Relaxed structures from a DFT study of the gas-phase oxidative addition CoCl2 + HCl → CoHCl3

They can include metastable forms and fragments. Learned potentials proposed many of the starting structures.

A free molecule (3 Cl, 1 Co and 1 H atoms, doublet), relaxed in ωB97X-D3(BJ):
5
pbc="F F F"
Co 0.024 -0.208 0.104
Cl 0.915 -1.423 -1.301
Cl -1.724 0.506 -0.682
Cl 0.033 0.174 2.128
H 0.752 0.951 -0.249

A free molecule (3 Cl, 1 Co and 1 H atoms, quartet), relaxed in ωB97X-D3(BJ):
5
pbc="F F F"
Co 0.013 0.212 0.066
Cl 0.996 1.809 0.974
Cl 0.367 -1.922 0.965
Cl -1.213 -1.259 -0.978
H -0.162 1.16 -1.027

The reactants' complex (3 Cl, 1 Co and 1 H atoms, quartet), relaxed in ωB97X-D3(BJ):
5
pbc="F F F"
Co -0.266 0.125 -0.854
Cl -1.838 -1.076 0.001
Cl 0.886 1.265 -2.234
Cl 1.067 0.202 1.264
H 0.152 -0.517 1.823
